Relaxed point defects in Ag2CdSnTe3S (Cm)

Each is one defect in a periodic cell, named by the atoms that it adds and removes. Nearby atoms may have rearranged, and its site needn't be the most stable one. Unless it was free, the lattice is the bulk crystal's, which may come from another functional.

One interstitial Te atom (Ag12Cd6S6Sn6Te19, charge -1, atomic moments summing to 0.7 μB), loosely relaxed in r2SCAN+rVV10:
49
Lattice="4.2886 8.9203 -6.316 4.4285 8.9203 6.3143 8.7171 -8.9203 -0.0017" pbc="T T T"
S 4.712 8.987 -4.877
S 8.646 4.432 -4.72
Sn 11.379 0.05 -3.522
Cd 10.933 4.488 -3.485
Cd 6.776 9.022 -3.368
Sn 6.664 4.541 -3.296
Te 10.78 -2.149 -1.857
Te 2.222 2.227 -1.765
Te 10.881 2.195 -1.814
Te 10.808 6.69 -1.752
Te 6.556 6.773 -1.672
Te 15.243 6.794 -1.685
Te 10.868 11.116 -1.717
Te 6.648 11.272 -1.722
Te 6.54 2.384 -1.584
Te 6.248 -2.176 -1.382
Ag 13.026 5.819 -0.403
Ag 13.09 11.827 -0.349
Ag 13.066 2.155 -0.225
Ag 4.227 6.31 -0.223
Ag 8.727 -6.928 -0.109
Ag 8.618 -1.953 -0.096
Ag 8.785 1.928 -0.017
Ag 4.283 2.439 0.048
Ag 8.739 15.923 -0.04
Ag 8.69 6.873 0.097
Ag 8.728 10.972 0.076
Ag 3.996 -2.53 0.157
Te 14.167 9.336 0.579
Te 8.938 -4.417 1.175
Te 4.674 -0.008 1.226
Te 8.92 4.401 1.236
Te 4.352 8.74 1.211
Te 8.966 13.451 1.245
S 13.326 4.074 1.317
S 8.846 -0.02 1.515
S 4.36 4.476 1.465
S 8.529 8.944 1.493
Te 12.36 7.676 1.881
Sn 11.323 4.891 2.743
Cd 6.591 4.406 2.791
Cd 6.59 13.399 2.801
Sn 6.863 -0.016 2.941
Sn 2.395 4.584 2.94
Sn 6.53 8.94 2.893
Cd 10.928 0.236 3.016
Cd 10.353 9.021 3.283
Te 11.103 2.601 4.468
Te 6.543 6.687 4.498

One interstitial Te atom (Ag12Cd6S6Sn6Te19, charge +1, atomic moments summing to 0.6 μB), loosely relaxed in r2SCAN+rVV10:
49
Lattice="4.2886 8.9203 -6.316 4.4285 8.9203 6.3143 8.7171 -8.9203 -0.0017" pbc="T T T"
S 12.632 0.017 -4.917
S 8.683 4.229 -4.725
Sn 10.719 -0.023 -3.392
Cd 10.918 4.409 -3.431
Sn 6.679 4.301 -3.305
Cd 5.794 8.575 -3.344
Te 10.896 -2.278 -1.827
Te 10.761 11.042 -1.816
Te 6.63 -2.334 -1.721
Te 2.078 2.197 -1.723
Te 10.814 2.167 -1.718
Te 6.636 6.571 -1.686
Te 10.971 6.662 -1.727
Te 6.384 11.207 -1.659
Te 15.245 6.74 -1.567
Te 6.427 2.195 -1.502
Ag 4.381 -3.042 -0.221
Ag 4.142 3.145 -0.215
Ag 4.328 6.504 -0.157
Ag 12.936 11.422 -0.215
Ag 8.579 10.836 -0.081
Ag 8.812 -1.939 -0.043
Ag 12.881 2.402 0.037
Ag 8.831 6.997 -0.026
Ag 8.65 -6.825 0.063
Ag 8.695 2.006 0.052
Ag 13.023 6.479 0.072
Ag 8.717 15.75 0.096
Te 5.332 -0.537 0.872
Te 8.875 4.507 1.244
Te 4.677 8.894 1.227
Te 12.99 8.989 1.223
Te 8.956 13.274 1.229
Te 8.947 -4.391 1.273
S 13.1 4.418 1.447
S 9.132 0.005 1.481
S 8.782 8.936 1.514
S 4.375 4.785 1.65
Te 3.551 1.249 1.917
Cd 6.583 13.289 2.798
Sn 7.168 -0.078 2.927
Sn 11.124 4.417 2.891
Cd 11.22 0 2.982
Cd 6.607 4.481 2.958
Sn 6.833 8.875 2.981
Cd 10.837 8.916 3.035
Sn 2.359 4.569 3.075
Te 10.972 2.274 4.618
Te 6.616 6.714 4.713
